Relaxed structures from a DFT study of interstitial O in amorphous Ga-Zn oxide (Ga:Zn = 5:1)

They can include metastable forms and reference structures, such as a clean host or a free molecule. Learned potentials proposed many of the starting structures, and made any amorphous part.

A periodic cell (Ga60O103Zn12), relaxed in r2SCAN:
175
Lattice="12.8622 0 0 0 12.8622 0 0 0 12.8622" pbc="T T T"
Ga 4.42 1.543 0.037
O 2.682 2.135 0.112
O 9.593 8.255 0.096
O 10.595 1.104 0.241
O 7.833 1.173 0.524
O 7.962 5.559 0.523
O 2.039 5.71 0.535
O 6.669 8.286 0.477
Ga 2.522 9.862 0.501
O 4.882 5.915 0.6
O 1.038 8.734 0.786
Ga 8.182 7.296 0.933
Ga 9.864 9.912 0.981
O 5.704 11.018 1.028
O 0.445 0.337 1.082
O 3.8 8.626 1.055
O 0.407 3.692 1.334
O 10.419 4.473 1.3
Ga 12.149 5.142 1.284
O 2.804 11.511 1.276
Ga 11.594 0.719 1.727
Ga 3.49 5.525 1.682
O 4.574 0.999 1.84
Ga 6.673 9.659 1.794
O 8.341 10.489 1.835
Ga 7.425 1.784 2.198
Zn 4.536 11.953 2.24
O 10.955 9.323 2.349
O 3.262 3.804 2.426
Zn 12.798 8.718 2.37
Ga 1.587 12.431 2.384
O 6.132 3.093 2.475
O 10.79 12.15 2.469
Ga 1.474 3.219 2.731
O 8.43 7.8 2.668
Ga 10.239 3.46 2.845
O 0.55 10.934 2.813
Ga 4.481 2.479 2.929
O 11.995 6.061 2.863
O 11.397 2.03 3.044
O 8.48 3.127 3
Zn 4.057 8.305 3.009
Zn 8.973 11.857 3.125
O 1.749 1.482 3.217
O 5.983 5.909 3.2
O 5.907 8.837 3.245
O 7.594 0.321 3.31
O 3.32 6.455 3.289
O 0.258 6.905 3.272
Ga 7.132 4.41 3.567
Ga 11.682 10.954 3.667
Ga 9.598 8.767 3.842
Ga 6.992 7.383 4.035
O 5.256 11.709 4.076
O 2.455 12.076 4.087
O 1.056 4.324 4.191
O 3.179 9.534 4.217
O 10.649 4.298 4.436
O 12.704 9.358 4.44
Ga 1.52 10.3 4.424
O 9.948 10.573 4.364
O 8.144 5.728 4.451
Ga 1.985 5.938 4.516
Ga 2.686 0.894 4.748
O 4.212 1.91 4.707
Ga 4.895 5.622 4.742
O 10.624 7.503 4.777
Ga 6.68 12.581 4.796
Zn 11.305 1.307 4.917
O 5.892 4.034 4.975
O 8.116 8.541 5.047
O 12.173 12.377 4.982
Ga 9.816 5.87 5.064
Ga 12.335 4.262 5.19
Ga 12.474 7.614 5.154
Ga 4.418 10.502 5.183
O 1.494 7.415 5.433
O 9.645 0.684 5.646
O 5.582 7.102 5.55
O 3.329 5.21 5.676
O 7.75 11.458 5.792
Ga 5.511 2.626 6.032
O 6.523 1.052 6.092
O 12.376 2.647 6.066
O 12.347 5.828 6.077
Zn 9.811 11.655 6.063
Ga 7.367 9.71 6.202
O 1.724 0.947 6.306
O 5.555 9.575 6.312
O 1.285 10.679 6.304
Ga 0.516 12.386 6.348
Ga 8.319 1.318 6.731
O 3.841 11.509 6.677
O 7.984 3.096 6.803
O 9.914 5.617 6.923
Ga 4.832 7.904 7.07
O 12.462 8.08 7.148
O 3.125 8.671 7.075
Ga 0.93 2.378 7.207
O 10.623 10.323 7.171
Ga 1.523 7.749 7.286
Ga 3.415 4.947 7.528
O 4.739 3.316 7.556
Ga 9.043 4.207 7.684
Ga 11.401 6.581 7.657
Zn 12.46 10.116 7.688
Ga 2.607 10.348 7.682
O 2.063 3.663 7.912
O 7.875 9.122 7.889
O 12.757 12.152 8.023
O 4.72 6.192 8.122
Ga 4.984 11.737 8.138
O 8.813 0.476 8.325
O 2.023 6.281 8.25
Ga 9.625 9.408 8.347
O 4.568 0.514 8.738
O 1.198 9.409 8.724
O 10.163 3.229 8.819
O 10.108 7.657 8.774
O 6.596 11.22 8.763
O 0.654 1.782 8.932
O 5.115 8.591 8.88
O 8.125 5.234 8.961
Ga 4.863 2.271 9.086
O 12.169 5.738 9.127
O 3.579 10.893 9.215
Ga 9.823 1.525 9.424
Ga 6.7 9.442 9.425
Ga 0.116 0.025 9.703
Ga 1.836 2.978 9.729
Ga 8.74 6.83 9.717
Zn 8.079 12.073 9.69
O 6.555 2.486 9.809
Ga 1.043 6.024 9.762
Ga 5.355 6.848 9.815
O 9.46 10.504 9.845
Ga 7.026 4.246 10.032
Zn 11.069 4.525 10.011
O 7.215 7.724 10.145
Zn 3.442 0.098 10.307
O 11.324 0.822 10.287
O 3.453 2.348 10.256
Ga 3.978 9.466 10.443
O 12.568 11.1 10.466
Ga 0.747 9.44 10.566
O 1.498 4.519 10.684
O 5.758 5.303 10.741
O 1.619 0.005 10.898
O 1.161 7.496 10.889
O 8.827 1.208 10.978
O 5.63 10.076 11.039
Ga 10.896 10.564 10.983
O 4.285 7.692 11.148
O 9.828 6.135 11.155
O 11.737 8.884 11.2
O 2.406 9.859 11.483
O 8.007 3.781 11.577
O 7.657 11.925 11.631
Ga 7.278 2.052 11.707
O 0.36 2.329 11.743
O 10.788 3.709 11.662
O 4.737 0.051 11.829
Ga 11.443 2.019 11.755
Ga 10.925 7.437 11.944
Ga 5.953 11.523 12.14
Ga 1.366 0.964 12.441
Ga 9.078 -0.001 12.484
O 5.729 2.757 12.507
Zn 1.591 3.845 12.548
Ga 9.37 4.656 12.507
O 10.209 11.241 12.577
Zn 6.182 4.702 12.716
Ga 1.158 7.148 12.702
O 12.244 6.437 12.814
Ga 4.981 7.665 12.859

A periodic cell (Ga60O103Zn12), relaxed in HSE06:
175
Lattice="12.8622 0 0 0 12.8622 0 0 0 12.8622" pbc="T T T"
Ga 4.413 1.543 0.038
Ga 4.991 7.667 -0.001
O 2.679 2.136 0.087
O 9.607 8.263 0.102
O 10.601 1.083 0.247
O 7.842 1.179 0.538
O 7.979 5.575 0.523
O 2.072 5.712 0.483
O 6.68 8.29 0.467
Ga 2.526 9.855 0.494
O 4.903 5.927 0.615
O 1.053 8.722 0.778
Ga 8.194 7.307 0.927
O 3.82 8.645 1.043
Ga 9.864 9.918 0.986
O 5.728 11.025 1.021
O 0.451 0.332 1.098
O 10.427 4.456 1.287
Ga 12.137 5.16 1.292
O 2.804 11.491 1.287
O 0.423 3.741 1.354
Ga 11.595 0.707 1.733
Ga 3.49 5.533 1.668
O 4.551 1.002 1.838
Ga 6.674 9.653 1.786
O 8.341 10.477 1.841
Ga 7.44 1.777 2.213
Zn 4.548 11.954 2.228
O 3.273 3.814 2.421
Zn 12.799 8.736 2.357
O 10.952 9.331 2.351
Ga 1.588 12.41 2.382
O 6.139 3.065 2.521
O 10.8 12.14 2.476
Ga 1.487 3.243 2.736
O 8.432 7.8 2.663
Ga 10.245 3.461 2.839
O 0.552 10.918 2.818
Ga 4.473 2.477 2.924
O 11.967 6.096 2.851
O 11.38 2.018 3.04
O 8.488 3.13 2.993
Zn 4.046 8.312 3.007
Zn 8.98 11.842 3.124
O 1.752 1.508 3.213
O 5.967 5.884 3.249
O 3.268 6.491 3.233
O 5.909 8.816 3.226
O 7.606 0.313 3.32
O 0.202 6.925 3.26
Ga 7.143 4.393 3.584
Ga 11.686 10.949 3.679
Ga 9.598 8.764 3.84
Ga 7 7.379 4.022
O 5.25 11.716 4.083
O 2.43 12.093 4.09
O 1.065 4.35 4.192
O 3.178 9.552 4.222
O 10.665 4.304 4.422
O 8.16 5.727 4.429
Ga 1.517 10.303 4.432
O 9.956 10.563 4.367
Ga 2.024 5.942 4.503
O 12.708 9.364 4.454
Ga 2.668 0.914 4.736
O 4.203 1.918 4.704
Ga 4.973 5.593 4.829
O 10.617 7.505 4.783
Ga 6.686 12.571 4.797
Zn 11.304 1.302 4.92
O 5.949 4.012 5.026
O 8.108 8.543 5.032
O 12.184 12.375 4.986
Ga 9.824 5.867 5.06
Ga 12.47 7.611 5.141
Ga 12.344 4.273 5.185
Ga 4.411 10.515 5.191
O 1.485 7.39 5.425
O 5.621 7.097 5.593
O 9.653 0.674 5.673
O 3.362 5.217 5.668
O 7.747 11.44 5.784
Ga 5.501 2.594 6.035
O 6.531 1.04 6.089
O 12.388 2.659 6.054
O 12.324 5.833 6.072
Zn 9.805 11.639 6.064
Ga 7.355 9.696 6.195
O 1.719 0.955 6.299
O 5.546 9.569 6.3
O 1.291 10.684 6.309
Ga 0.527 12.387 6.349
Ga 8.322 1.309 6.741
O 3.838 11.494 6.695
O 8.002 3.081 6.821
O 9.908 5.612 6.918
Ga 4.826 7.907 7.076
O 12.466 8.073 7.141
O 3.112 8.655 7.075
Ga 0.924 2.377 7.204
O 10.623 10.331 7.199
Ga 1.512 7.732 7.27
Ga 3.411 4.948 7.525
O 4.739 3.295 7.553
Ga 11.394 6.584 7.648
Ga 9.051 4.202 7.684
Zn 12.465 10.12 7.68
Ga 2.602 10.329 7.687
O 2.07 3.66 7.888
O 7.875 9.126 7.881
O 12.775 12.163 8.024
O 4.704 6.187 8.127
O 2.009 6.27 8.24
Ga 4.966 11.726 8.159
O 8.799 0.483 8.346
Ga 9.618 9.403 8.351
O 1.189 9.409 8.725
O 4.574 0.504 8.758
O 10.174 3.218 8.804
O 10.098 7.653 8.764
O 6.583 11.201 8.751
O 0.658 1.797 8.931
O 5.109 8.582 8.877
O 8.141 5.218 8.975
Ga 4.875 2.261 9.085
O 12.159 5.746 9.121
O 3.571 10.873 9.217
Ga 9.818 1.528 9.431
Ga 6.692 9.428 9.41
Ga 0.108 0.032 9.703
Ga 1.854 2.99 9.7
Ga 8.743 6.823 9.715
Zn 8.069 12.053 9.67
O 6.553 2.489 9.825
Ga 1.032 6.024 9.754
Ga 5.352 6.845 9.813
O 9.455 10.491 9.851
Ga 7.027 4.243 10.035
Zn 11.081 4.505 9.993
O 7.213 7.714 10.12
O 3.457 2.355 10.236
Zn 3.43 0.123 10.323
O 11.325 0.836 10.283
Ga 3.982 9.466 10.45
O 12.558 11.101 10.466
Ga 0.743 9.444 10.561
O 1.474 4.508 10.66
O 5.758 5.302 10.73
O 1.6 0.028 10.901
O 1.15 7.492 10.88
O 8.853 1.255 11.005
O 5.634 10.082 11.03
Ga 10.892 10.563 10.986
O 9.825 6.153 11.161
O 4.302 7.698 11.15
O 11.737 8.888 11.202
O 2.403 9.85 11.48
O 10.758 3.706 11.643
O 7.982 3.8 11.597
O 7.635 11.987 11.606
Ga 7.284 2.061 11.725
O 4.718 0.044 11.844
Ga 11.414 2.02 11.763
O 0.322 2.334 11.792
Ga 10.929 7.443 11.946
Ga 5.95 11.529 12.131
Ga 1.345 0.977 12.449
Ga 9.074 0.012 12.478
O 5.73 2.749 12.522
Zn 1.581 3.849 12.538
Ga 9.369 4.668 12.499
O 10.181 11.238 12.568
Zn 6.186 4.709 12.705
Ga 1.159 7.143 12.689
O 12.245 6.442 12.815

A periodic cell (Ga60O103Zn12, charge -1, net moment 1 μB), relaxed in r2SCAN:
175
Lattice="12.8622 0 0 0 12.8622 0 0 0 12.8622" pbc="T T T"
Ga 4.378 1.577 0.032
O 2.636 2.17 0.123
Ga 9.315 4.307 0.131
O 12.267 6.554 0.127
O 9.587 8.226 0.095
O 10.564 0.972 0.178
O 7.573 0.883 0.392
O 6.697 8.256 0.441
O 2.106 5.735 0.454
Ga 2.539 9.882 0.495
O 7.958 5.502 0.638
O 4.921 5.928 0.598
O 1.083 8.747 0.809
Ga 8.204 7.253 0.932
O 3.837 8.646 1.02
Ga 9.862 9.882 0.952
O 5.711 11.016 0.972
O 0.432 0.334 1.084
O 2.82 11.536 1.258
O 9.039 2.825 1.392
O 0.404 3.917 1.487
O 10.536 4.885 1.622
Ga 3.508 5.506 1.632
Ga 11.56 0.698 1.695
Ga 12.268 5.494 1.721
Ga 6.669 9.647 1.736
O 4.563 1.037 1.832
O 8.341 10.46 1.813
Ga 7.58 1.792 2.041
Zn 4.573 11.988 2.189
Zn 12.768 8.491 2.328
O 10.979 9.305 2.303
O 6.294 3.095 2.446
O 3.332 3.799 2.43
O 10.792 12.111 2.431
Ga 1.61 12.457 2.382
Ga 1.527 3.205 2.721
O 8.441 7.774 2.667
Ga 10.263 3.459 2.817
O 0.579 10.984 2.839
Ga 4.617 2.516 2.916
O 11.424 2.011 3.019
O 0.049 6.632 3.035
Zn 4.069 8.302 2.972
Zn 8.982 11.827 3.089
O 7.672 0.363 3.232
O 1.745 1.464 3.209
O 6.008 5.922 3.205
O 3.338 6.435 3.249
O 5.919 8.839 3.203
O 8.557 3.157 3.558
Ga 7.149 4.439 3.637
Ga 11.696 10.882 3.571
Ga 9.595 8.746 3.825
Ga 7 7.41 4.032
O 5.299 11.749 4.031
O 2.533 12.068 4.071
O 3.198 9.53 4.182
O 1.122 4.242 4.25
O 10.841 4.423 4.334
O 12.745 9.225 4.294
O 9.981 10.535 4.321
Ga 1.517 10.248 4.365
O 8.116 5.773 4.55
Ga 2.018 5.866 4.457
Ga 2.726 0.889 4.718
O 4.246 1.912 4.676
Ga 4.892 5.654 4.721
O 10.627 7.435 4.697
Ga 6.735 12.64 4.714
Zn 11.341 1.281 4.859
O 5.838 4.033 4.944
Ga 12.468 7.49 5.029
O 8.117 8.577 5.034
O 12.14 12.327 4.977
Ga 9.818 5.815 5.063
Ga 4.396 10.575 5.128
Ga 12.402 4.218 5.265
O 1.48 7.361 5.296
O 5.575 7.133 5.534
O 9.674 0.705 5.605
O 3.346 5.235 5.675
O 7.79 11.495 5.703
O 6.564 1.088 6.037
Ga 5.502 2.625 6.017
Zn 9.88 11.678 5.979
O 12.374 2.597 6.106
O 12.429 5.798 6.12
Ga 7.344 9.773 6.152
O 1.254 10.637 6.236
O 1.737 0.929 6.266
O 5.531 9.621 6.254
Ga 0.522 12.363 6.305
Ga 8.358 1.355 6.68
O 3.788 11.515 6.653
O 8.048 3.132 6.787
O 9.979 5.565 6.908
Ga 4.819 7.939 7.038
O 3.08 8.642 7.023
O 12.487 8.061 7.071
O 10.66 10.34 7.094
Ga 0.961 2.332 7.217
Ga 1.504 7.672 7.165
O 4.755 3.321 7.543
Ga 3.423 4.955 7.521
Zn 12.471 10.087 7.64
Ga 9.068 4.225 7.738
Ga 11.431 6.569 7.66
Ga 2.563 10.319 7.652
O 7.866 9.196 7.837
O 2.087 3.649 7.891
O 12.821 12.149 8.007
O 4.713 6.208 8.109
Ga 4.925 11.756 8.117
O 1.993 6.261 8.218
O 8.831 0.515 8.281
Ga 9.632 9.437 8.252
O 10.104 7.689 8.64
O 4.546 0.544 8.723
O 1.169 9.427 8.715
O 6.561 11.258 8.691
O 5.106 8.613 8.829
O 0.706 1.774 8.952
O 10.125 3.295 8.96
O 8.131 5.281 8.969
Ga 4.891 2.299 9.086
O 12.121 5.709 9.16
O 3.541 10.888 9.176
Ga 9.802 1.55 9.429
Ga 6.681 9.489 9.379
Zn 8.094 12.068 9.584
Ga 0.114 0.027 9.696
Ga 1.867 3.011 9.719
Ga 0.999 6.017 9.739
Ga 8.775 6.902 9.685
O 6.574 2.53 9.814
Ga 5.389 6.867 9.783
O 9.506 10.527 9.751
Ga 7.109 4.28 10.111
O 7.226 7.781 10.08
Zn 10.889 4.669 10.228
Zn 3.428 0.157 10.308
O 11.328 0.869 10.259
O 3.481 2.385 10.258
Ga 3.955 9.476 10.418
O 12.564 11.124 10.471
Ga 0.731 9.447 10.553
O 1.467 4.521 10.678
O 5.818 5.355 10.754
O 1.61 0.048 10.909
O 1.141 7.489 10.871
Ga 10.892 10.545 10.947
O 8.789 1.179 10.953
O 9.878 6.24 11.048
O 5.596 10.109 10.987
O 4.3 7.703 11.11
O 11.746 8.884 11.201
O 2.395 9.856 11.473
O 7.676 11.777 11.49
Ga 7.222 2.023 11.696
O 7.999 3.745 11.67
O 4.741 0.089 11.809
Ga 11.37 2.026 11.768
O 0.28 2.366 11.844
O 10.721 3.724 11.878
Ga 10.951 7.418 11.977
Ga 5.967 11.555 12.09
Ga 9.009 12.775 12.411
Ga 1.33 0.995 12.452
O 5.686 2.783 12.505
O 10.175 11.185 12.533
Zn 1.409 3.914 12.585
Zn 6.212 4.692 12.743
Ga 1.177 7.175 12.689
Ga 4.997 7.661 12.82

A periodic cell (Ga60O103Zn12, charge -1, net moment 1 μB), relaxed in HSE06:
175
Lattice="12.8622 0 0 0 12.8622 0 0 0 12.8622" pbc="T T T"
Ga 4.369 1.577 0.03
O 2.631 2.166 0.106
Ga 9.296 4.301 0.147
O 12.263 6.561 0.109
O 9.599 8.237 0.09
O 10.567 0.961 0.184
O 7.571 0.888 0.396
O 2.13 5.728 0.375
O 6.707 8.268 0.428
Ga 2.542 9.882 0.486
O 7.961 5.523 0.628
O 4.941 5.951 0.623
O 1.101 8.732 0.788
Ga 8.214 7.269 0.911
O 3.862 8.684 1.005
Ga 9.854 9.891 0.95
O 5.733 11.028 0.97
O 0.438 0.329 1.094
O 2.816 11.526 1.266
O 8.996 2.849 1.434
O 0.419 3.965 1.501
O 10.534 4.864 1.607
Ga 3.493 5.521 1.605
Ga 11.563 0.686 1.692
Ga 12.243 5.511 1.704
Ga 6.666 9.643 1.731
O 4.556 1.042 1.829
O 8.337 10.45 1.822
Ga 7.567 1.772 2.045
Zn 4.577 11.987 2.183
Zn 12.763 8.518 2.289
O 10.974 9.322 2.294
O 3.336 3.815 2.418
O 10.797 12.107 2.437
Ga 1.614 12.451 2.385
O 6.295 3.071 2.51
O 8.444 7.779 2.648
Ga 1.535 3.234 2.721
Ga 10.28 3.451 2.81
O 0.582 10.983 2.85
Ga 4.595 2.517 2.902
O 11.423 1.999 3.011
O 12.811 6.67 3.013
Zn 4.05 8.301 2.966
O 3.218 6.51 3.129
Zn 8.988 11.815 3.089
O 7.675 0.353 3.239
O 1.755 1.494 3.198
O 5.916 8.803 3.18
O 5.958 5.886 3.314
O 8.584 3.135 3.573
Ga 11.7 10.88 3.573
Ga 7.163 4.41 3.655
Ga 9.6 8.742 3.819
Ga 7.017 7.404 4.002
O 5.291 11.757 4.041
O 2.528 12.093 4.069
O 3.197 9.549 4.185
O 1.159 4.273 4.255
O 10.863 4.427 4.313
O 12.761 9.206 4.279
O 9.995 10.523 4.32
Ga 1.511 10.24 4.367
O 8.149 5.77 4.484
Ga 2.132 5.851 4.453
Ga 2.712 0.916 4.706
O 4.239 1.941 4.676
O 10.619 7.442 4.706
Ga 6.743 12.621 4.717
Zn 11.34 1.273 4.86
Ga 5.075 5.601 4.946
Ga 12.482 7.436 4.929
O 8.109 8.579 5.008
O 12.154 12.325 4.975
O 5.979 3.996 5.071
Ga 9.835 5.811 5.052
Ga 4.374 10.6 5.139
Ga 12.425 4.232 5.244
O 1.486 7.306 5.274
O 9.68 0.687 5.621
O 5.676 7.139 5.648
O 3.429 5.234 5.682
O 7.791 11.465 5.686
Ga 5.494 2.567 6.041
Zn 9.876 11.657 5.975
O 6.572 1.054 6.052
O 12.389 2.615 6.084
O 12.401 5.811 6.09
Ga 7.325 9.75 6.138
O 5.512 9.632 6.245
O 1.255 10.636 6.23
O 1.73 0.936 6.254
Ga 0.531 12.36 6.304
Ga 8.369 1.333 6.694
O 3.77 11.506 6.676
O 8.085 3.1 6.82
O 9.972 5.562 6.894
O 3.058 8.625 7.03
Ga 1.49 7.636 7.12
Ga 4.808 7.963 7.064
O 12.507 8.055 7.073
O 10.656 10.349 7.12
Ga 0.95 2.328 7.21
Ga 3.411 4.953 7.545
O 4.75 3.291 7.551
Ga 11.426 6.584 7.635
Zn 12.474 10.071 7.615
Ga 9.089 4.218 7.741
Ga 2.546 10.302 7.664
O 7.858 9.2 7.825
O 2.091 3.638 7.869
O 12.831 12.16 8.002
O 4.69 6.199 8.132
Ga 4.906 11.745 8.135
O 1.976 6.242 8.195
Ga 9.619 9.435 8.249
O 8.833 0.514 8.305
O 10.086 7.687 8.611
O 4.549 0.533 8.744
O 1.156 9.464 8.728
O 6.546 11.242 8.682
O 5.096 8.609 8.837
O 0.7 1.785 8.943
O 10.139 3.295 8.964
O 8.14 5.264 8.973
Ga 4.892 2.286 9.098
O 12.106 5.72 9.138
O 3.539 10.868 9.18
Ga 9.798 1.561 9.44
Ga 6.673 9.479 9.368
Zn 8.086 12.049 9.564
Ga 0.099 0.034 9.692
Ga 1.867 3.015 9.695
Ga 0.979 6.021 9.718
Ga 8.772 6.898 9.663
O 6.562 2.531 9.838
Ga 5.385 6.862 9.79
O 9.492 10.505 9.758
Ga 7.111 4.276 10.11
O 7.219 7.771 10.053
O 3.471 2.39 10.246
Zn 10.883 4.679 10.229
Zn 3.413 0.169 10.323
O 11.329 0.89 10.261
Ga 3.957 9.478 10.43
Ga 0.722 9.468 10.55
O 12.546 11.142 10.483
O 1.435 4.513 10.644
O 5.819 5.35 10.746
O 1.127 7.49 10.847
O 1.588 0.072 10.907
Ga 10.882 10.55 10.947
O 8.807 1.226 10.979
O 9.883 6.268 11.026
O 5.601 10.113 10.983
O 4.313 7.71 11.115
O 11.747 8.9 11.2
O 2.39 9.855 11.469
O 7.66 11.831 11.469
Ga 7.219 2.034 11.712
O 7.974 3.76 11.686
O 4.727 0.085 11.82
Ga 11.345 2.032 11.778
O 0.248 2.373 11.89
O 10.686 3.725 11.876
Ga 10.952 7.433 11.962
Ga 5.967 11.561 12.085
Ga 9.006 12.794 12.402
Ga 1.31 1.004 12.456
O 5.683 2.781 12.531
O 10.145 11.187 12.523
Zn 1.403 3.918 12.568
Zn 6.204 4.708 12.723
Ga 1.176 7.167 12.66
Ga 5.004 7.673 12.825

A periodic cell (Ga60O103Zn12, charge -2), relaxed in r2SCAN:
175
Lattice="12.8622 0 0 0 12.8622 0 0 0 12.8622" pbc="T T T"
Ga 4.378 1.584 0.048
O 10.664 0.87 0.109
O 2.633 2.185 0.116
Ga 9.336 4.274 0.121
O 12.274 6.553 0.133
O 9.591 8.205 0.097
O 7.591 0.895 0.449
O 2.13 5.734 0.436
O 6.707 8.247 0.443
Ga 2.548 9.879 0.5
O 7.963 5.494 0.6
O 4.935 5.927 0.608
O 1.091 8.743 0.805
Ga 8.212 7.228 0.937
Ga 9.851 9.86 0.949
O 3.845 8.645 1.023
O 5.714 11.006 0.973
O 0.449 0.357 1.098
O 9.159 2.807 1.257
O 2.826 11.526 1.27
O 0.408 3.935 1.483
O 10.496 4.942 1.633
Ga 3.519 5.495 1.632
Ga 11.56 0.73 1.695
Ga 12.228 5.486 1.74
Ga 6.666 9.634 1.738
O 4.499 1.036 1.845
O 8.342 10.429 1.834
Ga 7.744 1.916 2.126
Zn 4.592 11.995 2.191
Zn 12.765 8.498 2.311
O 10.981 9.311 2.299
O 6.298 3.115 2.429
O 3.339 3.793 2.434
O 10.799 12.128 2.429
Ga 1.624 12.471 2.386
Ga 1.532 3.206 2.709
O 8.456 7.749 2.671
Ga 10.121 3.451 2.796
O 0.583 11.001 2.845
Ga 4.649 2.516 2.917
O 11.392 2.037 3.011
O 0.023 6.645 3.036
Zn 4.071 8.292 2.982
Zn 8.985 11.834 3.065
O 7.683 0.356 3.219
O 1.73 1.472 3.225
O 6.03 5.886 3.236
O 3.335 6.436 3.236
O 5.923 8.813 3.199
Ga 11.697 10.897 3.565
O 8.513 3.062 3.676
Ga 7.198 4.374 3.709
Ga 9.594 8.751 3.824
Ga 7.015 7.383 4.028
O 5.314 11.744 4.032
O 2.547 12.076 4.076
O 1.13 4.244 4.242
O 3.2 9.534 4.182
O 10.842 4.443 4.28
O 12.756 9.22 4.281
O 9.986 10.54 4.316
Ga 1.518 10.251 4.361
Ga 2.05 5.847 4.464
O 8.116 5.777 4.589
Ga 2.733 0.904 4.718
O 4.258 1.917 4.684
Ga 4.93 5.637 4.748
O 10.623 7.448 4.712
Ga 6.758 12.642 4.699
Zn 11.308 1.295 4.827
O 5.853 4.024 4.993
Ga 9.831 5.81 5.048
Ga 12.479 7.464 4.972
O 8.109 8.585 5.021
O 12.13 12.337 4.976
Ga 4.387 10.593 5.13
Ga 12.386 4.213 5.222
O 1.492 7.346 5.279
O 5.576 7.138 5.549
O 9.684 0.711 5.653
O 3.366 5.226 5.681
O 7.795 11.491 5.707
Ga 5.521 2.611 6.05
Zn 9.877 11.68 5.976
O 6.554 1.058 6.051
O 12.369 2.606 6.089
O 12.424 5.796 6.087
Ga 7.333 9.773 6.143
O 1.249 10.642 6.229
O 1.734 0.936 6.263
O 5.519 9.631 6.256
Ga 0.516 12.372 6.299
Ga 8.342 1.356 6.692
O 3.777 11.52 6.66
O 7.953 3.11 6.889
O 9.986 5.537 6.896
Ga 4.811 7.944 7.042
O 3.069 8.645 7.026
Ga 1.502 7.659 7.14
O 12.499 8.057 7.063
O 10.658 10.342 7.096
Ga 0.951 2.344 7.204
Ga 3.431 4.943 7.529
O 4.737 3.31 7.561
Ga 11.431 6.567 7.631
Zn 12.47 10.077 7.628
Ga 9.037 4.229 7.733
Ga 2.55 10.322 7.657
O 7.857 9.193 7.828
O 2.074 3.657 7.889
O 12.83 12.141 8.004
O 4.71 6.208 8.113
Ga 4.919 11.756 8.121
O 1.999 6.265 8.21
Ga 9.623 9.435 8.243
O 8.813 0.512 8.299
O 10.095 7.683 8.607
O 4.539 0.54 8.736
O 1.16 9.445 8.725
O 6.557 11.257 8.691
O 5.105 8.613 8.832
O 0.706 1.771 8.936
O 10.115 3.301 8.939
O 8.109 5.291 8.964
Ga 4.89 2.294 9.11
O 12.129 5.714 9.131
O 3.54 10.882 9.178
Ga 9.784 1.564 9.431
Ga 6.682 9.49 9.377
Zn 8.084 12.076 9.597
Ga 0.102 0.031 9.691
Ga 1.849 3.01 9.72
Ga 0.999 6.027 9.727
Ga 8.775 6.902 9.674
O 6.565 2.517 9.831
Ga 5.393 6.864 9.786
O 9.489 10.51 9.752
Ga 7.096 4.269 10.107
O 7.229 7.787 10.079
O 11.331 0.893 10.222
Zn 10.897 4.672 10.196
Zn 3.418 0.164 10.32
O 3.462 2.38 10.259
Ga 3.958 9.479 10.425
O 12.545 11.13 10.479
Ga 0.722 9.457 10.559
O 1.465 4.533 10.668
O 5.808 5.352 10.752
O 1.597 0.045 10.909
O 1.138 7.492 10.869
O 8.809 1.203 10.977
O 9.896 6.25 11.017
O 5.599 10.118 10.989
Ga 10.875 10.54 10.951
O 4.306 7.707 11.115
O 11.743 8.883 11.203
O 2.394 9.858 11.477
O 7.669 11.814 11.495
O 8.008 3.753 11.643
O 4.718 0.084 11.83
Ga 7.253 2.032 11.762
Ga 11.372 2.032 11.751
O 0.291 2.373 11.817
O 10.759 3.743 11.844
Ga 10.957 7.406 11.978
Ga 5.967 11.568 12.097
Ga 9.013 12.801 12.442
Ga 1.326 1.005 12.451
O 5.681 2.788 12.503
O 10.136 11.155 12.53
Zn 1.403 3.923 12.578
Ga 1.181 7.165 12.689
Zn 6.233 4.684 12.765
Ga 5.005 7.654 12.826
